Relaxed structures from a DFT study of an O vacancy near the interface of amorphous HfO2 on amorphous InGaZn4O7

They can include metastable forms and reference structures, such as a clean host or a free molecule. Learned potentials proposed many of the starting structures, and made any amorphous part.

A periodic cell (Ga11Hf40In11O156Zn44, charge +1, net moment 1 μB), relaxed in HSE06:
262
Lattice="11 0 0 0 11 0 0 0 26.5684" pbc="T T T"
O 4.366 8.595 0.129
In 2.455 2.624 0.56
O 2.913 6.484 0.637
O 10.942 7.112 0.579
O 6.768 8.986 0.909
O 9.704 9.549 0.919
Zn 0.205 10.771 0.863
Zn 7.338 7.096 1.128
Zn 5.862 1.714 1.336
O 1.503 4.329 1.297
O 6.138 5.541 1.312
Zn 2.825 8.35 1.44
O 1.804 9.934 1.538
In 7.971 10.522 1.608
O 5.082 10.931 1.551
Zn 4.409 6.068 1.961
Zn 10.175 7.95 2.198
Zn 3.269 10.979 2.256
O 7.755 1.422 2.383
O 2.577 1.822 2.459
O 5.349 3.184 2.456
Zn 5.532 9.126 2.53
O 8.856 4.126 2.641
Ga 9.248 2.373 2.719
Zn 6.859 4.338 2.693
O 8.44 7.234 2.776
O 4.201 7.815 2.876
Zn 1.524 5.099 3.064
O 3.494 5.392 3.58
O 0.175 6.409 3.637
O 7.054 9.92 3.573
Zn 1.019 1.9 3.662
In 3.797 3.209 3.766
O 10.297 9.082 3.926
In 9.042 5.687 4.1
O 3.988 10.593 4.071
O 10.121 1.846 4.321
Zn 5.808 0.208 4.4
O 1.783 3.536 4.388
Zn 8.242 8.675 4.463
O 7.081 4.857 4.591
Ga 3.609 7.002 4.629
O 2.205 8.336 4.591
Zn 10.242 10.884 4.667
Ga 0.444 7.857 4.767
O 5.08 2.086 5.023
O 1.3 0.291 5.079
Ga 2.741 10.002 5.207
Zn 6.458 3.34 5.544
O 8.294 7.159 5.662
O 5.066 7.377 5.688
Zn 1.067 4.702 5.836
O 10.06 4.934 5.822
O 8.953 10.396 6.043
Zn 9.635 3.035 6.086
Zn 6.529 6.132 6.065
O 2.424 6.08 6.191
O 6.037 10.828 6.383
Ga 1.229 1.326 6.639
O 7.869 2.359 6.637
O 0.115 7.888 6.573
Zn 4.72 1.306 6.762
Zn 5.338 8.944 6.816
Ga 7.732 0.47 6.908
O 0.518 2.986 6.871
O 5.381 4.495 6.889
O 3.298 9.467 6.913
In 9.476 6.546 7.311
Zn 10.224 9.551 7.331
O 2.897 1.101 7.377
Zn 3.73 5.321 7.464
Zn 2.029 7.679 7.552
O 0.115 0.307 7.69
O 7.641 5.528 7.992
O 6.295 8.34 8.418
O 5.267 2.036 8.502
In 6.54 3.721 8.494
Ga 2.703 10.458 8.496
O 7.719 0.259 8.723
Zn 0.672 3.888 8.682
O 10.7 5.566 8.708
O 9.381 8.405 8.714
O 3.504 6.887 8.767
O 1.46 9.118 8.845
O 2.631 4.162 8.902
Zn 3.344 2.371 9.209
Ga 0.279 0.932 9.426
Zn 5.782 0.527 9.587
In 6.782 6.518 9.607
O 4.218 10.254 9.637
Zn 4.59 8.313 9.669
O 2.082 0.808 9.804
O 10.721 2.605 9.793
In 7.713 9.37 9.818
O 5.388 4.952 10.06
In 10.896 8.953 10.242
Zn 8.299 1.369 10.423
O 7.381 3.138 10.422
In 3.32 5.562 10.424
Ga 10.32 5.93 10.443
O 10.133 10.914 10.377
O 8.48 6.124 10.858
O 6.253 8.059 10.923
O 0.541 7.161 11.023
O 6.945 0.03 11.087
O 4.076 2.154 11.054
Zn 5.586 3.381 11.4
In 3.372 0.044 11.55
O 9.004 8.9 11.483
Zn 8.476 4.286 11.621
O 3.764 7.335 11.58
O 10.496 4.576 11.699
Zn 10.789 2.636 11.754
O 1.619 9.931 11.967
Zn 2.044 8.06 12.086
O 2.449 4.739 12.157
O 9.114 1.619 12.302
Zn 9.497 10.644 12.258
Zn 2.768 2.733 12.419
Zn 8.312 7.413 12.502
Ga 5.2 8.031 12.576
O 4.784 9.833 12.62
O 1.047 1.898 12.982
Zn 6.453 10.831 12.953
Zn 0.613 5.483 13.062
O 5.17 4.026 13.221
O 6.561 7.049 13.403
O 3.749 1.003 13.469
O 8.214 4.12 13.541
O 1.469 7.167 13.7
Zn 1.081 10.9 13.71
O 6.574 1.643 13.821
Zn 3.506 5.006 13.826
Ga 8.302 2.291 13.868
Zn 6.531 5.125 13.948
O 9.567 6.685 13.855
O 10.233 9.994 13.917
Zn 10.772 8.126 14.305
O 7.215 9.61 14.31
O 2.953 3.19 14.445
O 10.956 4.302 14.624
O 4.533 8.159 14.625
Zn 4.102 10.299 14.582
Hf 4.832 2.249 14.715
O 2.23 9.766 14.909
Hf 1.119 2.698 15.004
O 9.33 1.555 15.202
Hf 9.283 5.273 15.308
Hf 2.601 7.736 15.371
Hf 8.792 10.316 15.433
O 3.061 5.773 15.545
Hf 6.554 7.872 15.511
O 0.97 0.865 15.627
O 7.269 5.918 15.601
O 4.791 0.692 16.027
O 5.063 3.789 16.093
O 0.66 7.928 16.107
O 8.495 8.35 16.145
O 8.175 3.784 16.216
O 7.574 0.455 16.599
O 10.289 9.972 16.704
O 1.815 3.316 16.826
Hf 1.345 10.248 16.871
O 5.396 6.57 17.021
O 5.874 9.108 16.996
O 9.803 6.007 17.089
O 2.947 8.731 17.146
Hf 8.741 2.106 17.212
Hf 3.352 4.651 17.233
Hf 6.589 4.738 17.365
Hf 10.169 7.979 17.498
Hf 5.847 0.068 17.677
O 1.934 0.668 18.108
O 10.229 3.503 18.064
Hf 4.498 7.926 18.176
O 10.112 1.017 18.316
O 7.242 2.86 18.324
Hf 0.887 2.276 18.491
O 4.894 4.292 18.547
O 2.997 6.253 18.47
O 0.525 9.221 18.629
O 7.693 5.845 18.752
O 8.832 8.644 18.975
O 4.703 9.888 18.972
O 7.437 0.248 19.069
O 5.098 1.496 19.23
O 2.301 3.806 19.198
Hf 9.572 5.111 19.183
O 0.185 6.655 19.253
Hf 9.289 10.625 19.607
O 5.609 7.43 19.865
Hf 4.169 3.247 20.121
Hf 1.784 5.629 20.16
Hf 7.178 2.002 20.295
Hf 7.658 7.651 20.287
O 8.627 3.621 20.41
O 0.552 1.967 20.471
Hf 1.087 8.829 20.455
Hf 4.359 10.987 20.575
O 2.401 10.325 20.683
O 10.894 4.638 20.792
O 8.931 1.137 20.895
O 2.631 7.502 20.857
O 8.919 6.354 20.994
O 10.832 10.346 21.044
O 5.899 3.423 21.126
O 3.312 1.687 21.15
O 3.432 4.823 21.326
O 8.331 9.524 21.323
O 6.145 0.545 21.47
Hf 9.996 2.756 21.577
Hf 4.691 7.383 21.721
Hf 1.531 0.806 21.846
O 4.762 9.439 21.877
O 10.953 7.884 22.032
O 6.731 7.952 22.179
O 1.33 5.779 22.418
Hf 10.147 5.886 22.523
O 5.728 5.89 22.672
Hf 6.66 10.007 22.665
O 7.826 2.549 22.79
O 1.451 2.947 22.758
Hf 9.956 9.863 22.91
Hf 6.466 4.063 22.994
O 1.359 9.671 23.027
O 10.795 1.045 23.066
Hf 2.691 4.368 23.227
O 10.19 3.913 23.259
O 3.614 7.442 23.423
Hf 1.571 7.612 23.416
O 4.552 3.422 23.549
O 8.215 5.455 23.546
O 2.6 0.773 23.64
O 8.296 10.847 23.632
O 8.889 8.241 23.799
Hf 7.09 7.096 24.134
O 5.744 0.613 24.229
O 10.965 6.763 24.502
O 6.114 8.937 24.512
Hf 7.729 1.493 24.64
Hf 4.109 1.718 24.623
Hf 0.317 2.505 24.568
O 2.41 5.719 24.8
O 10.719 9.802 24.923
Hf 1.81 10.407 24.947
Zn 8.979 4.188 24.975
O 2.318 3.067 25.088
O 6.969 3.492 25.056
O 9.443 2.115 25.302
O 5.575 6.126 25.272
O 2.106 8.434 25.254
Hf 3.877 7.151 25.464
O 10.851 4.215 25.709
Hf 9.853 8.108 25.668
O 3.646 0.015 25.771
O 8.183 7.028 25.937
O 0.996 1.034 26.11
Hf 5.524 10.143 26.106
Zn 5.745 4.385 26.302
O 7.102 0.548 26.429
O 4.557 2.649 26.448
Hf 1.049 5.647 26.365

A periodic cell (Ga11Hf40In11O156Zn44), relaxed in HSE06:
262
Lattice="11 0 0 0 11 0 0 0 26.5684" pbc="T T T"
O 4.379 8.644 0.076
Zn 10.259 1.719 0.579
In 2.552 2.769 0.6
O 2.927 6.507 0.605
O 10.958 7.137 0.58
O 9.527 9.43 0.816
O 6.728 9.011 0.904
Zn 7.33 7.128 1.11
O 1.95 9.998 1.139
O 1.493 4.397 1.308
O 6.124 5.571 1.296
Zn 5.832 1.741 1.388
Zn 2.88 8.356 1.417
In 7.97 10.532 1.634
O 5.072 10.953 1.554
Zn 4.383 6.046 1.946
Zn 10.11 8.037 2.14
Zn 3.243 0.028 2.216
O 5.198 3.273 2.389
O 2.54 1.853 2.48
Zn 5.51 9.135 2.521
O 7.497 1.352 2.634
Ga 9.122 2.286 2.614
O 8.723 4.064 2.707
Zn 6.771 4.348 2.7
O 8.425 7.213 2.776
O 4.178 7.82 2.857
Zn 1.492 5.141 3.071
Zn 0.961 1.939 3.643
O 3.458 5.42 3.589
O 7.035 9.846 3.574
O 0.135 6.386 3.682
In 3.738 3.232 3.8
O 10.276 9.091 3.901
O 3.98 10.614 4.027
In 8.998 5.653 4.082
Zn 5.86 0.284 4.28
O 10.083 1.824 4.258
O 1.728 3.566 4.392
Zn 8.21 8.603 4.417
O 6.991 4.897 4.593
Ga 3.582 7.028 4.611
O 2.173 8.356 4.559
Zn 10.205 10.888 4.645
Ga 0.408 7.863 4.752
O 5.052 2.114 5.002
O 1.286 0.298 5.056
Ga 2.739 10.022 5.176
Zn 6.436 3.356 5.538
O 8.264 7.144 5.67
O 5.027 7.397 5.682
Zn 1.007 4.724 5.831
O 10.005 4.909 5.822
Zn 9.613 2.99 5.998
Zn 6.483 6.148 6.066
O 8.951 10.426 6.051
O 2.381 6.088 6.206
O 6.025 10.845 6.318
Ga 1.215 1.315 6.623
O 7.84 2.366 6.624
O 0.084 7.889 6.56
Zn 4.705 1.292 6.725
Zn 5.338 8.975 6.783
Ga 7.703 0.477 6.89
O 0.479 2.963 6.853
O 5.352 4.5 6.901
O 3.282 9.484 6.886
In 9.451 6.526 7.3
Zn 10.191 9.544 7.312
O 2.886 1.112 7.368
Zn 3.694 5.311 7.46
Zn 2.006 7.665 7.543
O 0.145 0.267 7.693
O 7.623 5.513 8.002
O 6.278 8.339 8.395
O 5.254 2.021 8.479
In 6.528 3.704 8.483
Ga 2.685 10.45 8.478
O 7.695 0.249 8.708
Zn 0.642 3.865 8.66
O 10.685 5.553 8.7
O 9.364 8.394 8.706
O 3.491 6.869 8.771
O 2.604 4.145 8.9
O 1.472 9.086 8.852
Zn 3.333 2.356 9.192
Ga 0.272 0.912 9.422
Zn 5.766 0.518 9.574
In 6.763 6.502 9.607
Zn 4.575 8.301 9.645
O 4.206 10.242 9.62
O 2.074 0.788 9.8
O 10.705 2.582 9.787
In 7.694 9.356 9.805
O 5.374 4.931 10.067
In 10.883 8.929 10.222
Zn 8.287 1.345 10.422
O 7.368 3.114 10.416
In 3.307 5.541 10.424
Ga 10.307 5.908 10.438
O 10.125 10.891 10.37
O 8.467 6.103 10.856
O 6.226 8.043 10.906
O 4.066 2.132 11.041
O 0.522 7.145 11.023
O 6.927 0.012 11.078
Zn 5.572 3.358 11.396
In 3.368 0.017 11.539
O 8.986 8.882 11.472
Zn 8.463 4.262 11.614
O 3.748 7.306 11.588
O 10.485 4.551 11.691
Zn 10.78 2.612 11.752
O 1.614 9.91 11.968
Zn 2.028 8.036 12.092
O 2.438 4.706 12.155
O 9.107 1.585 12.301
Zn 9.499 10.613 12.259
Zn 2.757 2.701 12.418
Zn 8.316 7.393 12.502
Ga 5.188 8.001 12.577
O 4.778 9.806 12.619
O 1.036 1.875 12.978
Zn 6.453 10.802 12.951
Zn 0.594 5.451 13.068
O 5.158 3.995 13.224
O 6.564 7.023 13.389
O 3.746 0.979 13.457
O 8.202 4.086 13.532
O 1.469 7.127 13.704
Zn 1.08 10.863 13.716
O 6.571 1.615 13.823
Zn 3.486 4.971 13.827
O 9.572 6.65 13.842
Ga 8.301 2.259 13.874
Zn 6.523 5.1 13.936
O 10.228 9.951 13.919
Zn 10.773 8.087 14.324
O 7.216 9.582 14.307
O 2.939 3.153 14.453
O 10.945 4.264 14.622
O 4.535 8.115 14.614
Zn 4.093 10.269 14.574
Hf 4.824 2.221 14.712
O 2.233 9.716 14.904
Hf 1.105 2.657 15.016
O 9.34 1.534 15.206
Hf 9.271 5.242 15.305
Hf 2.608 7.692 15.38
Hf 8.798 10.264 15.445
Hf 6.555 7.84 15.514
O 0.973 0.809 15.599
O 3.065 5.728 15.552
O 7.255 5.881 15.59
O 4.785 0.661 16.018
O 5.053 3.745 16.107
O 0.668 7.885 16.114
O 8.498 8.309 16.134
O 8.17 3.751 16.213
O 7.578 0.419 16.593
O 10.295 9.925 16.725
O 1.799 3.276 16.839
Hf 1.349 10.208 16.883
O 5.406 6.555 17.03
O 5.87 9.088 16.987
O 9.789 5.973 17.071
O 2.959 8.707 17.14
Hf 8.742 2.075 17.213
Hf 3.351 4.59 17.241
Hf 6.585 4.711 17.376
Hf 10.207 7.926 17.537
Hf 5.841 0.037 17.671
O 1.932 0.657 18.074
O 10.23 3.464 18.071
Hf 4.495 7.902 18.19
O 10.117 0.99 18.315
O 7.239 2.838 18.322
O 2.993 6.213 18.431
Hf 0.884 2.241 18.528
O 4.892 4.258 18.574
O 7.692 5.805 18.741
O 0.565 9.174 18.657
O 8.822 8.618 18.952
O 4.724 9.867 18.976
O 7.411 0.254 19.058
O 2.318 3.771 19.224
Hf 9.57 5.075 19.185
O 0.162 6.579 19.19
O 5.049 1.496 19.251
Hf 9.27 10.597 19.592
O 5.624 7.409 19.862
Hf 1.798 5.65 20.134
Hf 4.168 3.23 20.171
Hf 7.188 2.005 20.296
Hf 7.667 7.636 20.291
O 8.636 3.61 20.419
O 0.623 1.934 20.513
Hf 1.145 8.918 20.534
O 2.422 10.447 20.588
Hf 4.397 10.98 20.591
O 2.678 7.533 20.736
O 10.922 4.623 20.799
O 8.927 1.142 20.862
O 8.941 6.337 20.968
O 10.77 10.368 20.996
O 5.918 3.432 21.135
O 3.471 4.88 21.302
O 8.308 9.513 21.291
O 3.435 1.654 21.401
O 6.187 0.541 21.479
Hf 10.03 2.724 21.577
Hf 4.69 7.375 21.713
O 4.782 9.437 21.877
Hf 1.586 0.775 21.963
O 10.888 7.896 22.047
O 6.741 7.934 22.176
O 1.365 5.873 22.391
Hf 10.198 5.886 22.494
O 1.575 3.019 22.748
O 5.714 5.889 22.672
O 1.383 9.666 22.727
Hf 6.702 9.989 22.655
O 7.851 2.561 22.811
Hf 9.996 9.887 22.901
O 10.757 1.129 22.98
Hf 6.495 4.085 22.995
Hf 2.761 4.486 23.23
O 10.248 3.893 23.27
O 3.572 7.459 23.384
O 8.249 5.494 23.499
Hf 1.521 7.747 23.459
O 4.602 3.465 23.579
O 8.309 10.892 23.604
O 8.85 8.35 23.849
O 2.193 0.845 24.009
Hf 7.117 7.117 24.149
O 5.734 0.685 24.267
Hf 0.483 2.489 24.487
O 10.947 6.775 24.508
O 6.125 8.967 24.501
Hf 7.724 1.509 24.63
Hf 4.002 1.747 24.594
O 2.397 5.795 24.795
O 10.842 9.803 24.849
Zn 9.044 4.253 24.939
O 2.394 3.224 25.088
O 7.095 3.546 25.081
O 9.54 1.977 25.332
O 5.575 6.153 25.253
O 2.118 8.497 25.262
Hf 3.88 7.198 25.427
O 10.857 4.168 25.733
Hf 9.821 8.196 25.718
Hf 1.748 10.448 25.718
O 3.698 0.109 25.828
O 8.197 6.995 25.928
Hf 5.558 10.193 26.104
O 0.993 1.371 26.334
Zn 5.783 4.413 26.272
Hf 1.025 5.68 26.329
O 4.59 2.672 26.392
O 7.145 0.603 26.462

A periodic cell (Ga11Hf40In11O156Zn44), relaxed in HSE06:
262
Lattice="11 0 0 0 11 0 0 0 26.5684" pbc="T T T"
O 4.54 8.508 0.064
O 10.945 7.008 0.536
O 2.985 6.427 0.644
O 9.803 9.367 0.73
Zn 0.333 10.525 0.737
In 3.027 3.052 0.874
O 6.944 9.111 0.929
Zn 7.315 7.108 1.085
Zn 5.972 1.627 1.205
O 6.157 5.503 1.31
Zn 3.005 8.384 1.352
O 1.457 4.433 1.496
O 4.98 10.972 1.526
O 1.86 9.842 1.596
In 8.303 10.638 1.625
Zn 4.352 5.916 2.061
Zn 10.148 7.882 2.188
Zn 3.133 0.11 2.295
O 4.396 3.752 2.325
O 2.225 1.902 2.428
Zn 5.676 9.264 2.47
O 8.471 7.029 2.631
O 6.972 2.342 2.683
Zn 0.484 3.078 2.737
Zn 6.367 4.18 2.719
O 9.658 3.701 2.764
O 4.359 7.917 2.777
Ga 8.801 2.042 2.902
Zn 1.598 5.498 3.196
O 0.094 6.576 3.637
O 7.072 10.078 3.605
O 3.395 5.69 3.829
O 10.188 9.151 3.909
In 3.361 3.097 3.968
In 9.018 5.555 3.956
O 3.872 10.759 4.099
O 1.467 3.756 4.339
Zn 5.723 0.306 4.355
O 7.036 4.799 4.44
Ga 3.741 7.368 4.476
O 9.476 1.695 4.611
O 2.183 8.421 4.671
Zn 8.204 8.885 4.707
Zn 10.206 10.94 4.694
Ga 0.374 7.996 4.785
O 4.885 2.21 5.03
O 1.145 0.206 5.22
Ga 2.659 10.123 5.273
Zn 6.333 3.395 5.541
O 8.167 7.176 5.617
O 5.081 7.551 5.673
O 9.868 4.955 5.799
Zn 0.851 4.737 5.928
Zn 6.459 6.185 5.939
Zn 9.482 3.038 6.037
O 8.839 10.336 6.129
O 5.998 10.963 6.337
Ga 1.073 1.357 6.646
O 2.11 5.986 6.6
O 10.957 7.933 6.563
Zn 4.591 1.311 6.769
O 7.67 2.471 6.789
Zn 5.367 9.095 6.799
Ga 7.685 0.545 6.922
O 0.35 3.004 6.903
O 5.366 4.639 6.87
O 3.4 9.682 6.923
In 9.367 6.563 7.27
O 2.759 1.225 7.412
Zn 10.165 9.582 7.401
Zn 3.654 5.303 7.506
O 0.011 0.334 7.764
Zn 1.741 7.476 7.77
O 7.647 5.513 8.061
In 6.559 3.686 8.433
O 6.329 8.395 8.381
O 5.194 2.064 8.49
Ga 2.645 10.472 8.481
O 7.675 0.29 8.74
Zn 0.637 3.93 8.688
O 10.672 5.634 8.698
O 9.361 8.41 8.788
O 1.411 9.095 8.813
O 3.475 6.907 8.938
O 2.596 4.144 8.963
Zn 3.28 2.35 9.224
Ga 0.233 0.954 9.474
Zn 4.615 8.374 9.476
Zn 5.733 0.569 9.591
In 6.729 6.484 9.62
O 4.181 10.272 9.623
O 2.031 0.748 9.847
O 10.724 2.636 9.835
In 7.688 9.375 9.814
O 5.361 4.901 10.051
In 10.899 8.972 10.306
Zn 8.252 1.355 10.448
O 7.357 3.119 10.416
Ga 10.258 5.947 10.438
O 10.111 10.912 10.437
In 3.319 5.496 10.487
O 8.421 6.141 10.892
O 6.049 7.998 10.873
O 6.881 0.004 11.09
O 4.061 2.086 11.057
O 0.503 7.153 11.056
Zn 5.567 3.338 11.369
O 8.916 8.908 11.519
In 3.343 10.985 11.547
Zn 8.42 4.277 11.618
O 10.413 4.585 11.699
Zn 10.766 2.654 11.788
O 1.609 9.809 11.949
O 2.292 4.606 12.106
O 3.708 6.9 12.12
Zn 2.045 7.95 12.157
O 9.081 1.612 12.314
Zn 9.43 10.64 12.293
Zn 2.744 2.675 12.414
Zn 8.302 7.399 12.538
Ga 5.163 7.954 12.579
O 4.722 9.744 12.613
O 1.018 1.83 12.986
Zn 6.39 10.783 12.953
Zn 0.559 5.451 13.06
O 5.138 4.009 13.179
O 6.548 7.048 13.429
O 3.72 0.942 13.479
O 8.174 4.102 13.55
Zn 3.477 5.113 13.642
Zn 1.063 10.858 13.703
O 6.541 1.618 13.802
O 1.391 7.123 13.778
Ga 8.266 2.273 13.877
O 9.55 6.663 13.867
O 10.218 9.972 13.929
Zn 6.482 5.1 13.952
Zn 10.742 8.107 14.349
O 7.19 9.61 14.32
O 2.951 3.2 14.417
O 10.931 4.25 14.619
Zn 4.085 10.267 14.621
Hf 4.806 2.24 14.689
O 4.528 8.21 14.747
O 2.192 9.736 14.912
Hf 1.129 2.674 14.987
O 9.312 1.529 15.196
Hf 9.265 5.239 15.297
Hf 2.591 7.72 15.407
Hf 8.773 10.3 15.433
O 3.102 5.761 15.466
Hf 6.535 7.853 15.527
O 0.959 0.849 15.634
O 7.257 5.889 15.597
O 4.785 0.695 16.036
O 5.098 3.772 16.058
O 8.494 8.328 16.128
O 8.177 3.752 16.216
O 0.656 7.952 16.162
O 7.564 0.456 16.587
O 10.248 9.973 16.74
O 1.833 3.299 16.811
Hf 1.309 10.241 16.882
O 5.411 6.571 17.023
O 5.893 9.101 17.025
Hf 3.381 4.628 17.135
O 9.782 5.988 17.069
Hf 8.757 2.081 17.217
O 2.925 8.751 17.182
Hf 6.608 4.726 17.356
Hf 10.148 7.953 17.511
Hf 5.861 0.063 17.671
O 10.256 3.493 18.046
O 1.93 0.666 18.1
Hf 4.495 7.929 18.177
O 10.147 1.027 18.336
O 7.275 2.862 18.334
O 2.986 6.221 18.352
Hf 0.915 2.286 18.5
O 4.908 4.285 18.496
O 0.446 9.245 18.697
O 7.705 5.832 18.758
O 8.791 8.628 18.948
O 7.494 0.246 19.046
O 4.743 9.879 18.993
O 5.142 1.483 19.219
O 2.33 3.793 19.191
Hf 9.592 5.081 19.177
O 0.189 6.61 19.187
Hf 9.352 10.584 19.583
O 5.613 7.388 19.835
Hf 4.22 3.253 20.079
Hf 1.82 5.645 20.067
Hf 7.229 1.971 20.292
Hf 7.662 7.601 20.25
O 8.662 3.593 20.414
O 0.615 2.019 20.515
Hf 1.174 8.872 20.485
O 2.439 10.4 20.584
Hf 4.406 10.994 20.577
O 2.725 7.521 20.673
O 10.931 4.628 20.777
O 8.979 1.091 20.888
O 8.963 6.346 20.961
O 3.365 1.717 21.132
O 5.937 3.392 21.115
O 10.885 10.366 21.063
O 3.52 4.894 21.232
O 8.369 9.494 21.308
O 6.189 0.527 21.476
Hf 10.005 2.715 21.611
Hf 4.698 7.367 21.683
Hf 1.602 0.824 21.829
O 4.76 9.428 21.893
O 10.986 7.909 22.023
O 6.728 7.948 22.126
O 1.397 5.834 22.346
Hf 10.206 5.836 22.477
O 5.783 5.857 22.594
Hf 6.688 9.983 22.663
O 7.894 2.508 22.751
Hf 9.939 9.801 22.845
O 1.672 9.592 22.882
O 10.906 1.063 23.047
O 1.674 3.018 22.975
Hf 6.541 4.045 22.969
Hf 2.852 4.505 23.143
O 10.285 3.9 23.24
O 3.58 7.222 23.368
O 8.259 5.412 23.472
Hf 1.534 7.614 23.454
O 2.693 0.799 23.601
O 4.623 3.431 23.595
O 8.344 10.803 23.639
O 8.884 8.166 23.733
Hf 7.127 7.052 24.051
O 5.825 0.613 24.278
O 10.984 6.618 24.475
O 6.179 8.921 24.479
Hf 7.804 1.481 24.634
Hf 4.139 1.732 24.683
Hf 0.489 2.383 24.684
O 10.901 9.468 24.652
Hf 1.964 10.34 24.823
Zn 9.117 4.129 24.912
O 2.47 5.565 24.863
O 7.136 3.498 25.007
O 5.624 6.065 25.185
O 9.538 2.059 25.255
O 2.227 8.357 25.255
Hf 3.919 7.056 25.45
O 2.446 2.815 25.486
Hf 9.86 7.991 25.622
O 3.739 10.931 25.706
O 10.943 4.098 25.762
O 0.87 0.682 25.861
O 8.156 6.966 25.882
Hf 5.637 10.12 26.097
Zn 5.973 4.423 26.253
O 4.91 2.653 26.444
Hf 1.074 5.571 26.393
O 7.21 0.586 26.48
